Relaxed structures: amorphous Ta72Al20Ni8

A learned potential made each cell by melting and quenching, and DFT then relaxed it at 0 K.

A cell of the glass, with its volume free (20 Al, 8 Ni and 72 Ta atoms), relaxed in r2SCAN:
100
Lattice="12.0087 0 0 0 12.0087 0 0 0 12.0087" pbc="T T T"
Ta 5.059 6.609 0.059
Ta 6.331 9.254 0.066
Ta 0.894 2.603 0.212
Al 7.259 4.744 0.167
Ta 9.126 8.963 0.183
Ni 11.802 4.898 0.342
Ta 3.767 10.171 0.376
Ni 5.148 3.733 0.747
Ta 11.808 7.677 0.713
Ta 9.842 3.459 0.947
Al 2.646 7.611 1.034
Al 7.421 7.1 1.35
Ta 5.957 11.963 1.329
Al 11.898 0.247 1.596
Ta 9.153 0.608 1.622
Ta 1.379 9.942 1.598
Ta 2.498 0.65 1.871
Al 7.313 2.776 2.021
Al 1.114 5.441 2.055
Ta 2.941 3.497 2.269
Ta 10.79 9.941 2.388
Ta 5.148 8.37 2.504
Ta 7.79 10.029 2.549
Al 9.748 7.492 2.599
Ta 5.669 5.172 2.747
Ta 0.279 2.569 2.901
Ta 4.961 1.964 2.97
Ta 8.369 5.224 3.28
Ta 3.25 6.242 3.271
Ta 4.256 11.226 3.283
Ta 10.973 5.094 3.474
Ta 9.503 2.564 3.595
Ta 0.507 7.684 3.728
Ta 7.242 0.566 3.98
Ta 2.962 8.958 4.133
Al 9.979 11.809 4.144
Al 7.319 7.654 4.16
Ta 0.883 11.35 4.183
Ta 2.581 1.636 4.534
Ta 6.817 3.462 4.72
Ta 1.461 4.452 4.73
Al 4.119 3.921 4.876
Ni 8.645 9.64 4.992
Ta 5.898 9.938 4.953
Al 11.042 9.469 5.169
Ta 5.095 6.569 5.295
Ta 9.641 7.107 5.449
Ni 9.374 1.437 5.728
Ta 11.967 2.249 5.713
Al 2.182 6.939 5.817
Al 3.476 11.102 5.817
Ta 5.077 1.242 5.949
Ta 9.674 4.222 5.923
Ni 11.748 5.718 5.916
Ta 1.432 9.531 6.38
Ta 7.475 5.625 6.558
Ta 8.116 11.366 6.799
Ta 10.962 11.758 6.802
Ta 7.427 2.272 6.877
Ta 4.124 8.615 6.949
Al 1.588 0.313 7.003
Al 7.026 8.447 6.971
Ta 2.538 2.907 7.069
Ta 5.313 3.905 7.468
Ta 11.908 7.524 7.533
Al 9.679 9.179 7.597
Ta 5.536 10.958 7.687
Ta 0.23 4.264 7.845
Ta 9.843 2.279 8.074
Ta 2.853 5.527 8.052
Ta 9.863 5.828 8.468
Ta 5.537 6.388 8.48
Ni 2.21 8.038 8.459
Ta 3.985 1.403 8.84
Ta 0.248 10.262 8.792
Al 3.009 10.522 8.812
Ta 7.041 0.932 9.109
Ta 0.163 1.268 9.147
Ta 9.773 11.454 9.34
Ta 7.794 4.1 9.394
Ta 7.481 9.854 9.463
Al 2.011 3.353 9.797
Ta 4.909 8.661 9.765
Ta 10.59 8.209 10.031
Ta 0.573 6.081 10.148
Ta 10.915 3.722 10.217
Ta 4.891 4.115 10.196
Ni 3.308 6.657 10.158
Ta 7.467 6.974 10.368
Ta 5.15 11.552 10.541
Al 8.989 1.919 10.746
Ta 1.638 8.796 10.78
Ta 1.78 11.843 11.052
Al 6.453 2.092 11.501
Ta 8.005 11.517 11.509
Ni 10.989 1.108 11.555
Ta 9.687 6.019 11.567
Ta 11.371 10.528 11.597
Ta 3.664 1.874 11.711
Ta 2.733 4.969 11.945

A cell of the glass, with its volume free (20 Al, 8 Ni and 72 Ta atoms), relaxed in r2SCAN:
100
Lattice="11.992 0 0 0 11.992 0 0 0 11.992" pbc="T T T"
Al 9.209 3.999 0.114
Ta 9.992 6.827 0.115
Al 3.602 10.818 0.404
Ta 7.224 6.037 0.473
Ta 1.415 0.783 0.591
Ta 10.364 9.497 0.607
Ta 4.446 1.7 1.158
Ta 4.247 5.874 1.19
Ta 5.742 8.302 1.339
Ta 1.052 10.223 1.285
Ta 10.667 0.221 1.406
Ta 6.514 3.579 1.66
Ta 11.778 2.989 1.945
Ta 0.455 7.721 1.916
Ta 7.169 0.907 2.009
Al 1.89 4.782 2.081
Ta 8.124 10.399 2.09
Al 9.178 2.443 2.238
Ta 5.298 10.931 2.449
Ni 2.33 2.235 2.539
Ta 9.016 5.021 2.539
Ta 8.819 7.816 2.562
Ta 3.279 8.869 2.678
Al 2.746 11.824 2.897
Ta 6.606 5.997 3.194
Al 10.924 10.012 3.206
Ta 11.484 5.579 3.288
Ta 4.22 4.316 3.644
Ni 4.468 6.997 3.633
Ta 0.272 0.649 3.808
Ta 4.757 1.512 3.876
Ta 9.54 0.4 4.05
Ta 6.312 8.807 4.117
Ta 1.943 6.494 4.232
Ta 7.15 3.208 4.363
Ta 1.494 9.728 4.444
Ta 1.531 3.548 4.481
Ta 6.866 11.655 4.47
Ni 8.955 9.748 4.63
Ta 10.523 3.269 4.669
Al 4.175 10.747 4.859
Ta 10.879 7.826 5.016
Ta 8.91 5.693 5.295
Ta 2.438 0.727 5.629
Al 3.827 8.083 5.665
Ta 5.666 5.846 5.752
Ta 11.395 10.607 5.858
Ni 8.519 1.795 5.984
Ta 11.913 5.303 6.19
Al 7.948 8.208 6.163
Ta 4.334 3.239 6.294
Al 10.715 1.151 6.499
Al 1.291 7.787 6.477
Ta 6.071 1.125 6.593
Ta 8.334 11.235 6.72
Ta 1.018 2.651 7.016
Ta 7.302 3.909 7.042
Ta 2.657 5.375 7.014
Ta 5.667 10.26 7.046
Ni 9.865 9.166 7.242
Ta 2.752 10.085 7.235
Ta 10.088 3.754 7.517
Ni 5.24 7.884 7.69
Ta 9.947 6.753 7.764
Al 0.797 11.903 7.902
Al 7.233 6.494 7.976
Ta 3.722 0.517 8.139
Ta 0.202 9.321 8.387
Ta 4.98 5.211 8.525
Ta 8.488 1.847 8.703
Al 0.612 6.557 8.717
Ta 9.988 11.374 8.656
Ni 11.231 1.641 8.832
Ta 7.525 9.128 8.786
Al 5.77 2.493 8.913
Ta 2.952 7.912 8.888
Ta 3.15 3.226 8.985
Ta 0.537 3.974 9.284
Ta 6.719 11.877 9.253
Ta 7.512 4.471 9.828
Al 1.437 1.375 9.919
Al 10.007 8.796 9.936
Ta 4.815 9.823 9.888
Al 10.21 5.076 9.983
Ni 8.423 6.828 10.088
Ta 2.19 10.547 10.157
Ta 2.773 5.652 10.449
Ta 5.527 7.085 10.51
Ta 4.138 0.938 10.676
Ta 11.674 11.248 10.716
Ta 0.472 8.169 11.002
Ta 11.023 2.119 11.24
Al 4.998 4.008 11.184
Ta 8.903 11.672 11.291
Ta 7.145 1.981 11.368
Ta 7.758 8.892 11.561
Ta 2.214 3.246 11.801
Ta 0.176 5.171 11.942
Ta 3.025 8.165 11.89
Al 6.216 11.342 11.897

A cell of the glass, with its volume free (20 Al, 8 Ni and 72 Ta atoms), relaxed in r2SCAN:
100
Lattice="11.9968 0 0 0 11.9968 0 0 0 11.9968" pbc="T T T"
Ta 3.579 5.96 0.099
Ta 1.707 1.201 0.44
Ta 8.41 5.548 0.528
Ta 3.704 11.458 0.737
Ta 5.71 4.399 0.812
Ta 3.48 8.431 0.892
Al 8.335 8.535 0.922
Al 11.095 0.246 0.998
Al 10.878 7.607 1.131
Ta 0.764 9.849 1.083
Ta 5.878 9.779 1.149
Ta 9.14 2.772 1.299
Ta 8.191 11.517 1.401
Ta 5.906 1.5 1.523
Al 1.345 5.453 2.099
Ta 0.018 2.807 2.207
Ta 3.1 3.054 2.216
Ta 6.496 6.911 2.161
Al 10.534 5.103 2.496
Al 4.032 5.805 2.677
Ta 10.241 9.968 2.662
Ta 1.154 0.235 2.912
Al 7.667 4.551 2.98
Ni 2.269 7.643 2.953
Ta 3.157 10.258 3.12
Ta 10.024 0.811 3.342
Al 9.147 7.149 3.278
Ni 5.396 3.668 3.359
Ta 6.072 11.297 3.421
Al 7.626 9.164 3.541
Ta 7.354 1.87 3.844
Ta 4.965 8.317 3.893
Al 0.58 9.632 3.855
Ta 4.122 0.976 3.976
Ta 11.988 7.099 4.028
Ta 9.78 3.276 4.291
Ni 8.403 11.274 4.417
Ta 0.37 4.391 4.651
Al 5.644 5.725 4.687
Al 2.268 2.532 4.935
Ta 2.941 5.459 5.101
Ni 9.653 8.864 5.067
Al 11.785 1.538 5.157
Ta 2.429 8.348 5.436
Ta 1.709 11.36 5.456
Ta 4.45 10.612 5.639
Al 10.654 11.047 5.576
Ta 7.686 4.195 5.736
Ta 7.519 7.278 5.723
Ta 4.887 3.132 5.766
Ta 10.134 6.302 5.847
Ta 6.263 0.784 6.25
Ta 9.094 1.29 6.259
Ta 7.455 10.157 6.507
Ta 5.092 8.186 6.638
Ta 11.9 8.805 6.603
Ta 0.808 5.979 6.868
Ta 3.276 0.855 7.082
Ta 10.298 3.884 7.103
Al 0.76 2.592 7.184
Ta 5.655 5.297 7.424
Ta 3.018 3.957 7.559
Al 9.291 8.374 7.733
Al 3.311 6.678 7.807
Ta 2.683 9.804 7.842
Ta 0.465 11.811 7.796
Ta 8.414 5.832 8.071
Ta 7.524 3.138 8.215
Ta 5.386 10.934 8.263
Ta 9.83 10.962 8.55
Ta 7.652 0.507 8.722
Ta 10.632 1.708 8.813
Ta 5.026 2.014 8.815
Ta 11.046 6.483 8.846
Ni 1.444 7.662 8.84
Ta 6.547 7.833 8.759
Ta 0.189 4.122 9.351
Ta 11.604 9.169 9.437
Ta 1.881 2.123 9.587
Ni 2.207 5.465 9.602
Ta 3.248 11.899 9.877
Ta 4.7 4.685 9.979
Ni 3.657 7.483 10.092
Ta 9.403 4.011 10.23
Ni 7.092 5.352 10.152
Ta 9.153 7.412 10.481
Ta 4.789 9.576 10.504
Ta 7.667 9.921 10.458
Ta 0.128 11.764 10.495
Al 2.091 9.549 10.663
Ta 9.116 0.704 11.049
Ta 5.954 0.07 11.055
Ta 6.981 2.679 11.063
Al 11.418 2.398 11.411
Ta 1.039 7.173 11.42
Al 4.152 2.252 11.493
Ta 6.207 7.308 11.47
Ta 10.262 9.993 11.721
Ta 1.783 3.927 11.835
Ta 11.202 5.102 11.908

A cell of the glass, with its volume free (20 Al, 8 Ni and 72 Ta atoms), relaxed in r2SCAN:
100
Lattice="11.9898 0 0 0 11.9898 0 0 0 11.9898" pbc="T T T"
Ta 7.893 0.344 0.127
Ta 9.457 7.941 0.352
Ta 5.662 4.754 0.465
Ta 0.06 7.034 0.604
Al 3.123 0.854 0.672
Ta 9.641 2.577 0.747
Al 4.53 7.541 0.804
Ta 2.438 5.343 1.101
Ta 7.139 9.569 1.085
Ni 11.065 0.527 1.221
Ta 0.97 2.41 1.207
Al 9.703 10.568 1.159
Ta 5.677 0.019 1.543
Ta 11.344 4.59 1.496
Al 1.107 11.206 1.631
Ta 7.121 2.578 1.915
Ta 2.127 8.584 2.016
Ta 7.079 6.908 2.07
Ta 4.038 2.865 2.257
Ni 9.981 6.666 2.484
Al 8.823 4.542 2.582
Ta 11.526 8.949 2.571
Ta 3.59 11.421 2.862
Ta 8.255 0.214 3.148
Ni 0.872 0.999 3.169
Al 0.591 6.383 3.176
Ta 8.732 8.888 3.195
Ta 3.648 6.241 3.278
Ta 10.607 2.329 3.402
Ta 6.178 4.657 3.527
Ta 1.261 3.731 3.668
Ta 6.261 10.241 3.701
Ta 10.855 11.296 3.756
Al 3.912 8.938 4.115
Ni 10.732 4.962 4.167
Ta 5.683 1.592 4.259
Ta 1.589 10.768 4.504
Ta 2.739 1.48 4.741
Ta 8.486 6.188 4.678
Ta 5.996 7.19 4.725
Ta 8.096 3.101 4.915
Ta 1.491 8.15 4.949
Ta 3.726 3.993 4.986
Ta 10.773 7.727 5.082
Al 0.219 1.164 5.545
Ta 4.289 11.357 5.543
Ta 8.736 10.075 5.594
Ta 9.587 0.875 5.684
Ta 1.125 5.557 5.807
Al 3.705 6.565 6.076
Ta 10.822 3.551 6.199
Al 6.051 9.357 6.295
Ta 6.931 0.057 6.399
Ta 11.674 10.548 6.44
Ta 5.933 4.492 6.495
Ni 1.599 2.912 6.611
Ni 8.035 7.605 6.717
Ta 3.114 9.225 6.893
Ta 4.446 1.787 7.081
Al 8.476 5.039 7.123
Ni 10.431 6.343 7.286
Al 0.371 7.959 7.332
Ta 2.003 0.043 7.497
Ta 8.068 2.349 7.752
Al 9.88 8.853 7.775
Ta 3.394 4.513 7.891
Ta 5.684 7.11 7.94
Al 9.173 11.59 8.049
Ta 11.285 1.593 8.153
Ta 0.273 4.89 8.286
Ta 4.756 10.873 8.252
Ta 2.511 7.033 8.554
Ta 7.211 9.588 8.622
Al 1.902 2.458 8.984
Ta 9.776 3.965 9.226
Al 11.438 10.782 9.169
Ta 8.832 6.911 9.328
Ta 6.773 0.554 9.39
Ta 5.229 3.026 9.409
Ta 6.927 5.026 9.426
Ta 1.909 9.787 9.366
Ta 11.575 7.739 9.859
Ta 4.447 8.648 9.943
Ta 3.776 0.587 10.049
Ta 4.212 5.847 10.419
Ta 9.03 9.852 10.469
Ta 10.083 0.696 10.562
Ta 1.386 5.202 10.62
Ta 1.1 0.424 10.724
Al 7.782 2.769 10.725
Ta 11.749 3.012 10.845
Ni 10.795 5.606 10.903
Al 5.895 10.646 10.959
Ta 6.77 7.446 11.09
Al 2.199 7.797 11.263
Ta 3.137 3.165 11.386
Ta 11.972 9.767 11.687
Al 5.5 1.967 11.802
Ta 8.543 5.214 11.854
Ta 3.249 10.297 11.987

A cell of the glass, with its volume free (20 Al, 8 Ni and 72 Ta atoms), relaxed in r2SCAN:
100
Lattice="11.9937 0 0 0 11.9937 0 0 0 11.9937" pbc="T T T"
Ni 2.662 7.568 0.024
Ta 4.644 0.603 0.053
Ta 1.816 0.804 0.203
Ta 11.978 8.168 0.309
Ta 8.975 7.827 0.375
Al 6.369 7.381 0.454
Ta 7.253 10.423 0.506
Ta 2.774 10.039 0.799
Ta 3.277 3.149 0.976
Ta 4.225 5.852 1.017
Ta 1.132 5.365 1.188
Al 8.791 0.76 1.261
Al 0.427 10.928 1.46
Ta 9.843 10.198 1.598
Ni 5.127 10.694 1.799
Ni 11.226 1.264 1.881
Ni 8.196 3.04 1.884
Al 5.79 3.819 1.859
Ta 8.088 5.492 1.937
Al 10.681 3.797 2.009
Al 4.618 8.459 2.312
Ta 6.118 1.182 2.527
Ta 3.118 0.443 2.647
Ta 1.191 2.676 2.62
Ta 10.336 6.859 2.575
Ta 2.213 7.25 2.61
Ta 7.337 8.485 2.801
Ta 0.042 8.87 3.189
Al 7.708 11.095 3.245
Al 5.769 6.091 3.315
Ta 3.28 4.775 3.538
Ta 9.13 1.56 3.782
Ta 2.519 9.768 3.778
Ta 11.791 11.862 3.915
Ta 0.437 5.121 4.033
Ni 11.285 2.543 4.276
Ta 6.931 3.518 4.339
Ta 9.594 9.379 4.309
Ta 4.969 10.921 4.281
Ta 9.544 4.593 4.407
Ta 4.345 2.121 4.602
Ta 7.895 6.846 4.905
Ni 1.636 2.565 5.038
Al 10.927 7.181 5.191
Ta 4.928 7.948 5.183
Ta 6.941 0.708 5.277
Ta 2.342 0.061 5.373
Ta 1.922 7.294 5.356
Ta 7.073 9.694 5.792
Ta 5.065 5.316 5.925
Ta 0.084 9.983 5.89
Al 9.493 11.578 6.051
Al 2.341 4.535 6.215
Ta 9.017 2.559 6.443
Ta 11.545 3.832 6.506
Ni 7.524 4.708 6.54
Ta 11.886 1.105 6.565
Ta 3.073 9.484 6.659
Ta 5.901 2.752 6.926
Al 9.427 5.847 7.103
Ta 9.634 8.65 7.052
Ta 4.895 11.928 7.124
Ta 0.157 6.24 7.402
Ta 2.857 1.784 7.506
Ta 6.872 7.23 7.564
Ta 3.322 6.796 7.759
Al 1.512 11.201 7.908
Ta 7.621 0.832 8.041
Ta 8.035 10.312 8.302
Ta 0.323 8.728 8.387
Ta 5.162 9.32 8.361
Ta 4.012 4.185 8.483
Ni 6.211 5.082 8.562
Ta 10.814 11.312 8.566
Ta 1.206 3.85 8.689
Ta 10.399 1.991 9.016
Ta 7.797 3.314 9.174
Ta 10.428 4.612 9.339
Al 5.272 1.753 9.374
Al 0.921 1.11 9.517
Ta 9.978 7.264 9.658
Ta 2.704 8.641 9.77
Ta 3.386 11.53 9.818
Al 6.137 11.364 9.991
Ta 5.011 6.878 10.066
Ta 0.573 6.415 10.189
Ta 7.324 8.591 10.204
Al 2.996 2.412 10.356
Ta 8.631 0.191 10.617
Ta 7.848 5.678 10.73
Ta 9.988 9.793 10.698
Ta 0.793 10.468 10.662
Ta 2.769 5.124 10.758
Ta 5.33 4.052 11.089
Al 4.897 9.493 11.284
Ta 11.101 0.581 11.501
Ta 0.397 3.298 11.498
Al 9.492 3.077 11.554
Ta 6.984 2.053 11.701
Al 10.556 5.639 11.95

A cell of the glass, with its volume free (20 Al, 8 Ni and 72 Ta atoms), relaxed in r2SCAN:
100
Lattice="12.0022 0 0 0 12.0022 0 0 0 12.0022" pbc="T T T"
Al 5.354 2.701 0.134
Ta 10.067 4.278 0.07
Ni 7.103 4.39 0.106
Ta 9.367 10.278 0.14
Ta 11.863 8.577 0.211
Al 9.555 7.159 0.253
Ni 2.679 2.62 0.394
Al 0.116 11.315 0.695
Ta 3.91 5.074 0.762
Ni 11.759 6.004 0.951
Ta 6.776 6.741 0.957
Al 2.569 0.281 1.25
Ni 10.17 0.433 1.389
Ta 0.119 2.23 1.371
Al 2.06 7.241 1.529
Ta 8.544 2.473 1.58
Ni 4.071 10.13 1.657
Ta 5.38 0.251 1.755
Ta 1.526 4.671 2.154
Al 8.835 5.461 2.227
Ta 6.188 4.204 2.399
Ta 6.337 9.382 2.403
Ta 1.745 9.704 2.379
Ta 8 11.721 2.363
Ta 3.782 2.539 2.583
Ta 8.903 8.3 2.65
Ta 4.624 7.049 2.825
Ta 10.775 10.256 2.817
Al 10.938 4.268 3.021
Ta 11.593 7.392 3.214
Ta 0.576 0.144 3.26
Al 10.336 1.683 3.555
Al 6.411 1.821 3.802
Al 7.102 6.381 3.796
Ta 3.271 11.864 3.825
Ta 1.199 2.627 4.108
Ta 8.455 3.63 4.235
Ta 2.178 7.38 4.333
Ta 3.291 4.715 4.359
Ni 8.611 10.633 4.403
Ta 4.206 9.358 4.575
Al 0.48 5.2 4.883
Ta 0.983 9.875 5.045
Ta 9.597 6.137 5.077
Ta 7.179 8.689 5.082
Ta 6.177 11.404 5.096
Ta 5.934 4.303 5.166
Al 10.084 8.897 5.2
Ta 3.92 2.025 5.435
Ta 10.803 11.696 5.386
Ta 8.641 1.209 5.646
Ta 4.866 6.933 5.842
Ta 1.352 0.649 6.26
Ta 11.04 3.072 6.265
Ta -0.001 7.37 6.4
Al 2.456 6.071 6.607
Ta 3.892 11.286 6.582
Ta 6.29 1.923 6.715
Ta 1.911 3.452 6.674
Al 8.476 3.902 6.988
Ta 2.587 8.739 7.032
Ta 8.48 10.821 7.088
Ta 5.747 9.215 7.354
Ta 4.429 4.311 7.518
Ta 8.48 8.039 7.463
Ta 11.388 9.848 7.525
Ta 6.621 5.869 7.834
Ta 10.886 0.651 7.96
Ta 10.161 6.065 8
Ta 3.56 1.398 8.304
Al 8.362 1.498 8.601
Ta 0.927 5.236 8.631
Ta 1.755 11.096 8.586
Ta 6.06 11.85 8.7
Ta 0.832 2.292 8.754
Ta 3.938 6.918 8.751
Ta 10.399 3.686 9.198
Ta 0.895 8.239 9.325
Ta 5.901 2.579 9.449
Ta 4.056 9.736 9.474
Al 7.638 9.876 9.592
Ni 9.274 11.459 9.583
Al 6.293 7.793 9.847
Ta 9.977 8.48 9.785
Ta 3.189 3.589 10.058
Al 8.295 5.753 10.205
Ta 11.578 10.742 10.22
Ta 5.434 5.318 10.447
Al 11.329 6.234 10.554
Al 8.241 2.965 10.738
Ta 4.239 0.507 10.92
Ta 1.44 0.863 10.87
Ta 10.521 1.456 11.006
Ta 2.136 6.343 11.01
Ta 0.639 3.834 11.198
Ta 7.418 0.497 11.357
Ta 2.293 10.006 11.51
Ta 5.864 10.308 11.628
Ni 7.654 8.58 11.714
Ta 4.363 7.876 11.905
